Relaxed structures from a DFT study of N on C's site at the C core of the basal 90° Shockley partial in SiC (P63mc)

They can include metastable forms and reference structures, such as a clean host or a free molecule. Learned potentials proposed many of the starting structures, and made any amorphous part.

The defect in the dipole's cell (C447NSi448, net moment 0.8 μB), relaxed in r2SCAN:
896
Lattice="19.5527 -20.1928 -1.5565 17.7566 20.1928 1.5522 0 0 12.3107" pbc="T T T"
C 8.896 -5.483 -0.064
C 17.58 -17.965 -0.014
Si 19.371 -17.342 -0.008
C 19.457 -15.449 -0.01
Si 15.942 -14.796 -0.011
Si 21.246 -14.825 -0.011
C 15.973 -12.903 -0.011
C 21.288 -12.921 -0.012
Si 14.209 -12.275 -0.012
Si 19.516 -12.289 -0.011
Si 24.856 -12.31 -0.019
C 14.205 -10.399 -0.013
C 19.522 -10.395 -0.011
C 24.866 -10.398 -0.014
Si 12.43 -9.79 -0.014
Si 17.745 -9.767 -0.011
Si 23.085 -9.755 -0.012
Si 28.432 -9.76 -0.016
C 12.411 -7.91 -0.02
C 17.72 -7.872 -0.011
C 23.075 -7.844 -0.009
C 28.442 -7.831 -0.009
Si 8.885 -7.351 -0.036
Si 14.175 -7.286 -0.013
Si 19.491 -7.241 -0.009
Si 24.858 -7.198 -0.009
Si 30.234 -7.205 -0.017
C 14.131 -5.406 -0.01
C 19.435 -5.35 -0.008
C 24.829 -5.285 -0.003
C 30.261 -5.288 -0.021
Si 10.641 -4.897 -0.024
Si 5.406 -4.812 -0.022
Si 15.88 -4.749 -0.007
Si 21.202 -4.706 -0.009
Si 32.081 -4.689 -0.011
Si 26.619 -4.617 0.031
N 10.64 -3.054 -0.021
C 5.497 -2.927 -0.018
C 15.772 -2.857 0
C 21.085 -2.811 -0.011
C 32.164 -2.784 -0.016
Si 3.79 -2.236 0.011
Si 13.999 -2.245 0.002
Si 19.267 -2.197 -0.006
Si 24.642 -2.115 0.012
Si 30.375 -2.107 -0.029
C 13.785 -0.365 0.027
C 19.054 -0.312 -0.003
C 36.012 -0.305 -0.005
C 26.564 -2.683 0.091
C 4.056 -0.346 0.072
Si 5.929 0.249 0.123
Si 11.997 0.234 0.073
Si 27.169 0.538 0.371
Si 9.396 0.212 1.209
C 8.098 -3.025 1.355
Si 25.078 0.535 1.404
C 8.965 2.093 1.413
C 20.232 -17.98 1.533
C 22.122 -15.466 1.53
C 16.808 -15.431 1.527
Si 18.587 -14.81 1.527
Si 23.922 -14.85 1.522
C 13.327 -12.88 1.528
C 18.627 -12.912 1.527
C 23.958 -12.938 1.522
Si 16.861 -12.283 1.527
Si 22.182 -12.295 1.526
C 11.549 -10.406 1.525
C 16.861 -10.397 1.527
C 22.192 -10.393 1.527
C 27.54 -10.408 1.523
Si 9.773 -9.807 1.523
Si 15.087 -9.777 1.527
Si 20.41 -9.762 1.528
Si 25.761 -9.754 1.525
C 9.764 -7.936 1.51
C 15.063 -7.892 1.525
C 20.391 -7.861 1.529
C 25.761 -7.831 1.53
Si 11.526 -7.321 1.52
Si 16.827 -7.258 1.528
Si 22.168 -7.226 1.529
Si 27.549 -7.187 1.535
C 6.26 -5.454 1.515
C 11.502 -5.436 1.518
C 16.772 -5.371 1.531
C 22.118 -5.33 1.531
C 27.556 -5.267 1.547
Si 8.027 -4.877 1.463
Si 13.249 -4.789 1.526
Si 18.529 -4.726 1.531
Si 23.893 -4.675 1.534
Si 29.384 -4.656 1.533
C 2.892 -2.872 1.541
C 13.151 -2.898 1.524
C 18.411 -2.833 1.534
C 23.775 -2.781 1.536
C 29.454 -2.758 1.533
Si 6.377 -2.354 1.523
Si 11.406 -2.3 1.549
Si 16.613 -2.214 1.541
Si 21.939 -2.174 1.533
Si 33.118 -2.173 1.527
C 21.69 -0.292 1.53
C 33.362 -0.281 1.501
Si 19.893 0.329 1.54
Si 35.162 0.337 1.524
Si 29.927 0.396 1.524
C 14.379 2.178 1.549
C 19.722 2.221 1.542
Si 5.178 2.798 1.544
Si 10.747 2.76 1.515
Si 16.152 2.823 1.545
Si 21.467 2.865 1.54
Si 31.859 2.894 1.543
C 5.25 4.698 1.536
C 10.688 4.659 1.53
C 16.066 4.712 1.542
C 21.395 4.75 1.545
C 31.923 4.781 1.543
Si 7.056 5.308 1.51
Si 12.468 5.316 1.539
Si 17.837 5.356 1.542
Si 28.427 5.458 1.548
C 7.081 7.229 1.527
C 12.445 7.226 1.541
C 17.798 7.251 1.543
C 23.119 7.284 1.547
C 28.427 7.325 1.542
Si 10.655 7.855 1.538
Si 16.012 7.87 1.543
Si 21.341 7.887 1.544
Si 26.652 7.916 1.548
C 10.658 9.772 1.542
C 16.007 9.764 1.544
C 21.329 9.766 1.542
C 26.645 9.78 1.538
Si 14.228 10.402 1.544
Si 19.557 10.396 1.543
Si 24.869 10.385 1.54
C 14.251 12.308 1.547
C 19.572 12.287 1.544
C 24.87 12.258 1.534
Si 16.039 12.93 1.546
Si 21.346 12.898 1.542
C 16.097 14.823 1.549
C 21.391 14.78 1.543
Si 17.891 15.45 1.549
Si 27.661 -2.092 1.607
C 11.148 -0.437 1.582
C 1.346 -0.318 1.551
C 16.39 -0.331 1.558
Si 3.15 0.305 1.569
Si 14.573 0.289 1.584
C 3.353 2.194 1.552
C 30.083 2.29 1.558
C 24.91 2.388 1.551
Si 26.663 2.991 1.602
C 26.665 4.848 1.573
Si 23.147 5.404 1.551
C 18.007 17.345 1.555
Si 16.257 17.995 1.552
C 28.156 -0.238 1.737
C 6.747 -0.522 1.76
C 8.277 -0.526 2.478
Si 8.805 -2.347 2.914
Si 8.88 -7.343 3.047
C 8.877 -5.479 3.02
C 10.571 -2.94 3.043
Si 24.683 -2.119 3.044
C 24.408 -0.236 3.001
C 30.82 -0.248 3.015
Si 22.553 0.36 3.049
Si 7.936 2.724 2.974
C 7.956 4.642 3.026
C 17.575 -17.965 3.066
Si 19.367 -17.341 3.069
C 19.455 -15.448 3.068
Si 15.952 -14.783 3.067
Si 21.244 -14.823 3.067
C 15.979 -12.896 3.067
C 21.287 -12.92 3.065
Si 14.211 -12.277 3.068
Si 19.515 -12.289 3.066
Si 24.858 -12.311 3.058
C 14.206 -10.401 3.066
C 19.521 -10.395 3.067
C 24.868 -10.398 3.064
Si 12.432 -9.792 3.062
Si 17.744 -9.768 3.067
Si 23.085 -9.756 3.066
Si 28.432 -9.76 3.064
C 12.414 -7.916 3.054
C 17.719 -7.874 3.067
C 23.076 -7.844 3.068
C 28.442 -7.831 3.074
Si 14.175 -7.284 3.062
Si 19.49 -7.242 3.068
Si 24.859 -7.199 3.069
Si 30.234 -7.205 3.075
C 14.13 -5.404 3.061
C 19.433 -5.352 3.071
C 24.831 -5.288 3.069
C 30.263 -5.289 3.084
Si 5.408 -4.818 3.065
Si 10.613 -4.834 3.055
Si 15.875 -4.747 3.069
Si 21.2 -4.708 3.07
Si 32.088 -4.697 3.074
Si 26.622 -4.62 3.076
C 5.505 -2.941 3.069
C 15.763 -2.854 3.072
C 21.079 -2.815 3.071
C 32.183 -2.802 3.079
C 26.571 -2.687 3.079
Si 3.787 -2.246 3.079
Si 13.977 -2.244 3.084
Si 19.264 -2.198 3.074
Si 30.413 -2.111 3.07
C 3.974 -0.351 3.11
C 13.695 -0.368 3.137
C 19.043 -0.315 3.072
C 36.002 -0.303 3.075
Si 5.761 0.244 3.147
Si 0.504 0.323 3.094
Si 17.246 0.312 3.086
Si 32.564 0.361 3.052
C 6.067 2.131 3.068
C 11.656 2.112 3.082
C 17.067 2.205 3.082
C 22.352 2.248 3.081
C 32.711 2.256 3.076
C 27.526 2.378 3.148
Si 2.485 2.83 3.093
Si 13.449 2.782 3.089
Si 18.823 2.844 3.079
Si 24.07 2.93 3.101
Si 34.488 2.871 3.077
Si 29.278 2.999 3.093
C 13.375 4.679 3.08
C 18.74 4.731 3.08
C 24.03 4.803 3.1
C 29.301 4.853 3.083
Si 9.758 5.279 3.065
Si 15.156 5.335 3.082
Si 20.5 5.374 3.082
Si 25.783 5.445 3.107
Si 31.073 5.436 3.082
C 9.761 7.207 3.075
C 15.122 7.238 3.082
C 20.463 7.263 3.082
C 25.77 7.313 3.09
Si 7.98 7.863 3.07
Si 13.333 7.861 3.082
Si 18.682 7.878 3.082
Si 23.994 7.904 3.085
Si 29.312 7.919 3.082
C 13.332 9.767 3.083
C 18.672 9.765 3.082
C 23.984 9.773 3.079
Si 11.552 10.419 3.081
Si 16.898 10.399 3.082
Si 22.211 10.39 3.081
C 11.568 12.343 3.085
C 16.919 12.297 3.084
C 22.218 12.272 3.079
Si 18.699 12.918 3.084
Si 23.99 12.868 3.074
Si 13.366 12.951 3.084
C 18.755 14.807 3.087
C 13.412 14.851 3.085
Si 20.538 15.428 3.084
Si 15.222 15.467 3.087
C 15.329 17.365 3.089
Si 18.912 17.981 3.095
Si 11.819 0.216 3.189
Si 27.876 0.565 3.443
Si 8.333 0.221 4.301
C 8.059 -3.007 4.495
Si 29.97 0.54 4.472
C 8.792 2.082 4.504
C 20.231 -17.978 4.608
Si 22.038 -17.358 4.612
C 22.121 -15.463 4.604
C 16.806 -15.434 4.606
Si 23.92 -14.851 4.598
Si 18.587 -14.81 4.607
C 13.324 -12.888 4.607
C 18.626 -12.912 4.606
C 23.958 -12.938 4.598
Si 16.86 -12.282 4.607
Si 22.182 -12.296 4.603
C 11.551 -10.406 4.602
C 16.86 -10.396 4.606
C 22.192 -10.394 4.605
C 27.539 -10.409 4.6
Si 9.774 -9.809 4.598
Si 15.086 -9.775 4.604
Si 20.411 -9.761 4.606
Si 25.761 -9.753 4.603
C 9.765 -7.944 4.583
C 15.06 -7.889 4.603
C 20.392 -7.859 4.607
C 25.76 -7.829 4.608
Si 11.527 -7.324 4.589
Si 16.824 -7.257 4.605
Si 22.17 -7.223 4.607
Si 27.544 -7.178 4.613
C 6.257 -5.463 4.597
C 11.506 -5.456 4.58
C 16.769 -5.37 4.608
C 22.124 -5.325 4.608
C 27.534 -5.243 4.625
Si 8.017 -4.868 4.558
Si 13.249 -4.798 4.603
Si 18.526 -4.726 4.609
Si 23.903 -4.668 4.607
Si 29.339 -4.604 4.609
C 2.895 -2.866 4.62
C 13.18 -2.919 4.61
C 18.407 -2.834 4.611
C 23.808 -2.765 4.599
C 29.337 -2.63 4.605
Si 11.419 -2.361 4.628
Si 6.375 -2.295 4.61
Si 16.609 -2.216 4.615
Si 21.949 -2.172 4.603
Si 33.129 -2.174 4.609
C 1.361 -0.318 4.641
C 16.401 -0.332 4.622
C 21.691 -0.292 4.58
C 33.362 -0.282 4.607
Si 14.594 0.288 4.64
Si 19.89 0.328 4.602
Si 35.16 0.338 4.618
Si 25.118 0.388 4.6
C 3.367 2.188 4.635
C 14.392 2.179 4.622
C 19.717 2.22 4.616
C 24.957 2.287 4.632
C 30.141 2.391 4.621
Si 10.677 2.685 4.597
Si 5.198 2.784 4.63
Si 16.158 2.825 4.621
Si 21.461 2.865 4.617
Si 31.893 2.936 4.618
C 10.655 4.618 4.61
C 5.258 4.688 4.616
C 16.07 4.713 4.619
C 21.392 4.752 4.621
C 26.663 4.835 4.649
C 31.942 4.81 4.619
Si 7.063 5.295 4.588
Si 12.451 5.296 4.617
Si 17.839 5.356 4.62
Si 23.14 5.416 4.627
Si 28.427 5.448 4.631
C 7.084 7.222 4.605
C 12.437 7.215 4.618
C 17.799 7.251 4.62
C 23.115 7.292 4.624
C 28.427 7.318 4.623
Si 10.654 7.855 4.615
Si 16.014 7.87 4.62
Si 21.339 7.89 4.621
Si 26.653 7.914 4.626
C 10.658 9.772 4.619
C 16.007 9.765 4.621
C 21.327 9.768 4.62
C 26.644 9.777 4.615
Si 14.229 10.405 4.621
Si 19.556 10.396 4.621
Si 24.868 10.384 4.617
C 14.251 12.311 4.623
C 19.572 12.286 4.622
C 24.867 12.256 4.612
Si 16.04 12.931 4.623
Si 21.345 12.898 4.62
C 16.096 14.824 4.625
C 21.39 14.779 4.621
Si 17.891 15.451 4.626
C 18.006 17.349 4.632
Si 16.253 17.996 4.63
Si 27.38 -2.064 4.673
C 6.592 -0.403 4.689
Si 3.177 0.3 4.667
Si 26.669 2.973 4.675
C 11.021 -0.537 4.835
C 26.893 -0.231 4.798
C 9.481 -0.555 5.513
Si 8.973 -2.382 5.971
C 17.58 -17.965 6.142
Si 19.371 -17.342 6.148
C 19.457 -15.449 6.145
Si 15.942 -14.796 6.145
Si 21.246 -14.825 6.144
C 15.973 -12.904 6.144
C 21.288 -12.921 6.143
Si 14.209 -12.276 6.144
Si 19.516 -12.289 6.144
Si 24.856 -12.31 6.136
C 14.205 -10.4 6.142
C 19.522 -10.395 6.144
C 24.867 -10.398 6.141
Si 12.431 -9.791 6.141
Si 17.744 -9.766 6.144
Si 23.085 -9.756 6.143
Si 28.433 -9.76 6.14
C 12.411 -7.914 6.136
C 17.719 -7.872 6.144
C 23.075 -7.844 6.146
C 28.442 -7.831 6.147
Si 8.881 -7.355 6.12
Si 14.171 -7.284 6.142
Si 19.49 -7.241 6.146
Si 24.858 -7.198 6.147
Si 30.234 -7.205 6.139
C 8.889 -5.505 6.091
C 14.128 -5.405 6.146
C 19.434 -5.35 6.147
C 30.261 -5.289 6.135
Si 10.641 -4.888 6.135
Si 5.406 -4.812 6.134
Si 15.875 -4.748 6.148
Si 21.201 -4.706 6.146
Si 32.081 -4.689 6.144
C 10.651 -3.057 6.147
C 5.492 -2.926 6.136
C 21.083 -2.811 6.144
C 32.164 -2.784 6.139
Si 19.263 -2.197 6.15
Si 30.375 -2.107 6.127
C 24.232 -0.26 6.104
C 36.013 -0.305 6.15
C 30.642 -0.216 6.079
Si 22.488 0.351 6.129
Si 32.498 0.372 6.125
C 11.683 2.119 6.142
Si 7.946 2.724 6.093
C 7.958 4.645 6.127
Si 9.759 5.283 6.144
Si 7.98 7.863 6.147
C 24.829 -5.285 6.152
Si 26.619 -4.617 6.186
C 15.771 -2.858 6.156
C 26.564 -2.683 6.246
Si 13.99 -2.252 6.158
Si 3.789 -2.236 6.166
Si 24.642 -2.115 6.167
C 13.781 -0.367 6.182
C 4.055 -0.346 6.228
C 19.052 -0.313 6.152
Si 11.989 0.231 6.226
Si 0.499 0.324 6.168
Si 17.24 0.31 6.165
C 6.098 2.14 6.184
C 17.064 2.203 6.162
C 22.343 2.247 6.152
C 32.699 2.257 6.155
C 27.514 2.355 6.227
Si 13.461 2.796 6.153
Si 18.822 2.841 6.159
Si 24.064 2.934 6.154
Si 29.27 2.947 6.176
Si 34.482 2.867 6.158
C 13.381 4.687 6.156
C 18.739 4.729 6.159
C 24.027 4.804 6.159
C 29.294 4.822 6.168
Si 15.159 5.338 6.157
Si 20.5 5.372 6.16
Si 25.783 5.443 6.181
Si 31.066 5.424 6.16
C 9.762 7.21 6.152
C 15.124 7.239 6.158
C 20.463 7.262 6.16
C 25.77 7.311 6.167
Si 13.334 7.86 6.156
Si 18.682 7.878 6.16
Si 23.994 7.902 6.163
Si 29.313 7.92 6.159
C 13.334 9.764 6.158
C 18.672 9.765 6.16
C 23.984 9.771 6.157
Si 11.555 10.414 6.159
Si 16.897 10.399 6.16
Si 22.21 10.389 6.158
C 11.574 12.332 6.163
C 16.919 12.297 6.162
C 22.217 12.27 6.157
Si 13.368 12.949 6.164
Si 18.699 12.919 6.161
Si 23.989 12.864 6.153
C 13.418 14.847 6.167
C 18.755 14.808 6.164
Si 20.538 15.43 6.163
Si 15.225 15.466 6.166
C 15.336 17.363 6.169
Si 18.914 17.981 6.174
Si 5.928 0.248 6.279
Si 27.169 0.538 6.526
Si 9.402 0.21 7.357
C 8.073 -3.029 7.518
Si 8.025 -4.878 7.609
Si 25.078 0.535 7.559
C 8.964 2.094 7.57
C 20.232 -17.98 7.689
C 22.122 -15.466 7.685
C 16.808 -15.431 7.683
Si 23.921 -14.85 7.678
Si 18.587 -14.81 7.683
C 13.328 -12.881 7.683
C 18.627 -12.912 7.682
C 23.958 -12.938 7.677
Si 16.86 -12.283 7.682
Si 22.182 -12.295 7.681
C 11.55 -10.407 7.682
C 16.861 -10.397 7.682
C 22.192 -10.393 7.682
C 27.54 -10.409 7.678
Si 9.773 -9.809 7.678
Si 15.086 -9.777 7.682
Si 20.41 -9.762 7.683
Si 25.761 -9.754 7.681
C 9.764 -7.942 7.665
C 15.061 -7.892 7.681
C 20.39 -7.861 7.684
C 25.762 -7.831 7.685
Si 11.528 -7.326 7.679
Si 16.825 -7.257 7.684
Si 22.167 -7.226 7.685
Si 27.549 -7.187 7.69
C 6.256 -5.457 7.67
C 11.508 -5.463 7.684
C 16.77 -5.371 7.687
C 22.118 -5.33 7.686
C 27.556 -5.267 7.702
Si 13.243 -4.787 7.683
Si 18.527 -4.726 7.687
Si 23.892 -4.675 7.689
Si 29.384 -4.656 7.688
C 2.893 -2.872 7.698
C 13.165 -2.897 7.699
C 18.408 -2.833 7.691
C 23.775 -2.78 7.691
C 29.455 -2.759 7.689
Si 6.371 -2.356 7.681
Si 11.399 -2.308 7.681
Si 16.608 -2.216 7.697
Si 21.938 -2.174 7.688
Si 33.118 -2.173 7.683
C 11.152 -0.425 7.748
C 1.346 -0.318 7.707
C 16.388 -0.332 7.714
C 21.69 -0.292 7.685
C 33.362 -0.282 7.656
Si 3.151 0.305 7.725
Si 14.57 0.286 7.737
Si 19.892 0.328 7.695
Si 35.162 0.337 7.679
Si 29.927 0.396 7.68
C 3.354 2.193 7.707
C 14.377 2.176 7.705
C 19.722 2.221 7.697
C 30.083 2.29 7.713
C 24.91 2.388 7.707
Si 5.179 2.798 7.699
Si 10.747 2.758 7.671
Si 16.151 2.822 7.7
Si 21.467 2.865 7.695
Si 31.859 2.894 7.699
C 5.251 4.697 7.692
C 10.688 4.658 7.686
C 16.066 4.712 7.697
C 21.395 4.75 7.7
C 26.665 4.849 7.729
C 31.923 4.781 7.698
Si 7.056 5.307 7.666
Si 12.468 5.316 7.694
Si 17.837 5.355 7.698
Si 23.146 5.404 7.706
Si 28.428 5.458 7.703
C 7.082 7.229 7.683
C 12.445 7.226 7.696
C 17.798 7.25 7.698
C 23.119 7.284 7.702
C 28.427 7.325 7.698
Si 10.655 7.854 7.693
Si 16.013 7.87 7.698
Si 21.341 7.887 7.699
Si 26.652 7.915 7.703
C 10.658 9.772 7.697
C 16.007 9.764 7.699
C 21.329 9.765 7.697
C 26.644 9.778 7.693
Si 14.228 10.402 7.699
Si 19.557 10.396 7.698
Si 24.867 10.382 7.695
C 14.251 12.308 7.702
C 19.572 12.286 7.699
C 24.865 12.25 7.69
Si 16.04 12.93 7.702
Si 21.345 12.898 7.697
C 16.097 14.823 7.704
C 21.39 14.78 7.698
Si 17.892 15.45 7.705
C 18.008 17.345 7.711
Si 16.258 17.995 7.708
Si 27.661 -2.092 7.763
Si 26.663 2.992 7.757
C 6.745 -0.523 7.916
C 28.156 -0.238 7.892
C 8.277 -0.527 8.629
Si 8.804 -2.35 9.054
Si 7.939 2.719 9.129
C 17.575 -17.965 9.221
Si 19.367 -17.341 9.224
C 19.454 -15.448 9.223
Si 15.952 -14.783 9.222
Si 21.243 -14.823 9.222
C 15.979 -12.896 9.223
C 21.286 -12.92 9.22
Si 14.211 -12.277 9.223
Si 19.515 -12.289 9.222
Si 24.858 -12.311 9.214
C 14.206 -10.401 9.222
C 19.521 -10.395 9.222
C 24.868 -10.398 9.219
Si 12.433 -9.793 9.221
Si 17.744 -9.768 9.222
Si 23.085 -9.756 9.221
Si 28.432 -9.76 9.22
C 12.415 -7.918 9.217
C 17.719 -7.874 9.222
C 23.076 -7.844 9.223
C 28.442 -7.831 9.229
Si 8.88 -7.343 9.197
Si 14.175 -7.285 9.218
Si 19.49 -7.242 9.223
Si 24.859 -7.199 9.224
Si 30.234 -7.205 9.231
C 8.877 -5.48 9.173
C 14.131 -5.405 9.22
C 19.434 -5.352 9.226
C 24.831 -5.288 9.224
C 30.263 -5.289 9.239
Si 5.407 -4.819 9.218
Si 10.613 -4.834 9.197
Si 15.876 -4.747 9.226
Si 21.2 -4.708 9.225
Si 32.088 -4.697 9.23
Si 26.622 -4.62 9.231
C 5.504 -2.942 9.231
C 10.571 -2.939 9.225
C 15.763 -2.854 9.238
C 21.079 -2.815 9.226
C 32.183 -2.803 9.234
C 26.571 -2.687 9.234
Si 3.787 -2.246 9.238
Si 13.977 -2.247 9.241
Si 19.264 -2.198 9.229
Si 24.683 -2.119 9.2
Si 30.413 -2.111 9.225
C 19.043 -0.315 9.228
C 36.002 -0.303 9.231
C 24.408 -0.236 9.156
C 30.82 -0.248 9.17
Si 0.504 0.323 9.249
Si 17.246 0.312 9.24
Si 22.553 0.36 9.204
Si 32.564 0.361 9.207
C 6.068 2.13 9.225
C 11.658 2.114 9.245
C 17.067 2.205 9.237
C 22.352 2.248 9.236
C 32.711 2.256 9.232
Si 2.485 2.83 9.248
Si 13.451 2.783 9.245
Si 18.823 2.844 9.234
Si 34.487 2.871 9.232
Si 29.277 2.999 9.248
C 7.957 4.639 9.184
C 13.375 4.68 9.236
C 18.74 4.731 9.236
C 29.301 4.853 9.238
Si 9.758 5.278 9.221
Si 15.156 5.335 9.237
Si 20.5 5.374 9.237
Si 31.073 5.436 9.237
C 9.761 7.207 9.231
C 15.122 7.238 9.237
C 20.463 7.263 9.238
C 25.77 7.313 9.246
Si 7.98 7.863 9.225
Si 13.333 7.861 9.237
Si 18.683 7.878 9.237
Si 23.994 7.903 9.241
Si 29.313 7.919 9.238
C 13.332 9.767 9.238
C 18.672 9.765 9.237
C 23.983 9.771 9.235
Si 11.552 10.419 9.237
Si 16.898 10.399 9.238
Si 22.21 10.389 9.236
C 11.568 12.343 9.24
C 16.919 12.297 9.24
C 22.217 12.27 9.235
Si 18.699 12.918 9.239
Si 23.988 12.866 9.228
Si 13.366 12.951 9.239
C 18.754 14.807 9.242
C 13.412 14.851 9.241
Si 20.538 15.428 9.24
Si 15.222 15.467 9.243
C 15.33 17.365 9.244
C 3.975 -0.352 9.267
C 13.698 -0.369 9.298
Si 5.762 0.243 9.302
Si 11.827 0.22 9.335
C 27.526 2.378 9.304
Si 24.07 2.93 9.256
C 24.03 4.802 9.256
Si 25.783 5.445 9.262
Si 18.912 17.981 9.251
Si 27.876 0.565 9.599
Si 8.337 0.211 10.452
Si 29.97 0.54 10.628
C 9.765 -7.939 10.739
Si 11.526 -7.321 10.747
C 11.502 -5.434 10.744
Si 8.015 -4.871 10.703
C 8.074 -3.011 10.656
C 21.691 -0.292 10.735
C 8.796 2.071 10.662
Si 7.063 5.295 10.743
C 20.231 -17.978 10.763
Si 22.037 -17.357 10.767
C 22.121 -15.463 10.759
C 16.806 -15.434 10.762
Si 23.919 -14.85 10.753
Si 18.587 -14.81 10.763
C 13.324 -12.887 10.762
C 18.626 -12.912 10.761
C 23.958 -12.938 10.753
Si 16.861 -12.282 10.762
Si 22.182 -12.296 10.758
C 11.55 -10.406 10.759
C 16.861 -10.396 10.762
C 22.192 -10.394 10.76
C 27.539 -10.409 10.755
Si 9.774 -9.808 10.754
Si 15.087 -9.776 10.76
Si 20.411 -9.762 10.761
Si 25.761 -9.753 10.758
C 15.062 -7.89 10.759
C 20.392 -7.859 10.762
C 25.76 -7.829 10.763
Si 16.826 -7.258 10.761
Si 22.17 -7.223 10.762
Si 27.544 -7.178 10.768
C 6.258 -5.462 10.752
C 16.771 -5.371 10.764
C 22.125 -5.325 10.764
C 27.534 -5.243 10.781
Si 13.257 -4.802 10.759
Si 18.528 -4.726 10.765
Si 23.904 -4.668 10.762
Si 29.339 -4.604 10.765
C 2.895 -2.867 10.777
C 13.166 -2.922 10.784
C 18.41 -2.834 10.768
C 23.809 -2.765 10.754
C 29.337 -2.63 10.761
Si 11.424 -2.358 10.762
Si 6.376 -2.297 10.766
Si 16.614 -2.215 10.772
Si 21.95 -2.172 10.758
Si 33.128 -2.174 10.764
Si 27.38 -2.064 10.829
C 6.597 -0.406 10.846
C 1.361 -0.318 10.797
C 16.404 -0.331 10.779
C 33.361 -0.282 10.762
Si 3.177 0.3 10.822
Si 14.599 0.291 10.794
Si 19.891 0.328 10.757
Si 35.16 0.338 10.773
Si 25.118 0.388 10.755
C 3.367 2.188 10.791
C 14.395 2.18 10.778
C 19.717 2.221 10.772
C 24.956 2.287 10.788
C 30.141 2.391 10.776
Si 10.678 2.686 10.754
Si 5.198 2.784 10.785
Si 16.16 2.826 10.776
Si 21.461 2.865 10.772
Si 31.893 2.936 10.773
Si 26.669 2.973 10.831
C 10.655 4.617 10.766
C 5.257 4.687 10.771
C 16.071 4.714 10.775
C 21.392 4.752 10.776
C 26.663 4.835 10.804
C 31.942 4.81 10.774
Si 12.451 5.296 10.772
Si 17.84 5.357 10.775
Si 23.14 5.417 10.782
Si 28.427 5.447 10.787
C 7.084 7.222 10.76
C 12.437 7.215 10.773
C 17.799 7.252 10.776
C 23.115 7.292 10.78
C 28.427 7.318 10.779
Si 10.653 7.855 10.77
Si 16.014 7.87 10.775
Si 21.339 7.89 10.777
Si 26.653 7.914 10.782
C 10.658 9.772 10.774
C 16.007 9.765 10.776
C 21.327 9.767 10.775
C 26.644 9.777 10.771
Si 14.229 10.405 10.776
Si 19.556 10.396 10.776
Si 24.868 10.383 10.772
C 14.251 12.311 10.778
C 19.571 12.286 10.778
C 24.867 12.255 10.766
Si 16.04 12.931 10.779
Si 21.345 12.897 10.775
C 16.096 14.824 10.781
C 21.39 14.778 10.777
Si 17.891 15.451 10.782
C 18.006 17.348 10.788
Si 16.254 17.996 10.785
C 11.026 -0.56 11.011
C 26.892 -0.231 10.954
C 9.488 -0.579 11.674
Si 8.957 -2.377 12.125
C 30.642 -0.216 12.235
Si 7.946 2.722 12.247
C 24.232 -0.26 12.259
Si 0.498 0.324 12.323
Si 17.242 0.312 12.321
Si 22.488 0.351 12.285
Si 32.498 0.372 12.28
C 6.098 2.14 12.339
C 11.684 2.116 12.297
C 17.065 2.204 12.317
C 22.344 2.247 12.307
C 32.699 2.257 12.311
Si 13.464 2.797 12.308
Si 18.824 2.841 12.314
Si 24.065 2.934 12.31
Si 29.27 2.947 12.331
Si 34.482 2.867 12.313
C 7.959 4.643 12.281
C 13.381 4.687 12.311
C 18.74 4.729 12.315
C 24.028 4.804 12.314
C 29.294 4.822 12.324
Si 9.758 5.284 12.3
Si 15.159 5.339 12.312
Si 20.5 5.373 12.316
Si 25.783 5.443 12.336
Si 31.065 5.424 12.315
C 9.761 7.21 12.307
C 15.124 7.239 12.313
C 20.463 7.262 12.316
C 25.77 7.312 12.323
Si 7.98 7.863 12.302
Si 13.334 7.86 12.311
Si 18.683 7.878 12.315
Si 23.994 7.903 12.318
Si 29.313 7.92 12.315
C 13.334 9.764 12.313
C 18.672 9.765 12.315
C 23.984 9.773 12.313
Si 11.555 10.415 12.314
Si 16.897 10.399 12.316
Si 22.21 10.389 12.314
C 11.574 12.332 12.318
C 16.919 12.297 12.317
C 22.218 12.27 12.313
Si 13.368 12.949 12.319
Si 18.699 12.919 12.317
Si 23.989 12.864 12.306
C 13.418 14.847 12.323
C 18.754 14.808 12.319
Si 20.538 15.43 12.318
Si 15.225 15.466 12.321
C 15.336 17.363 12.325
Si 18.914 17.981 12.331
C 27.514 2.355 12.382
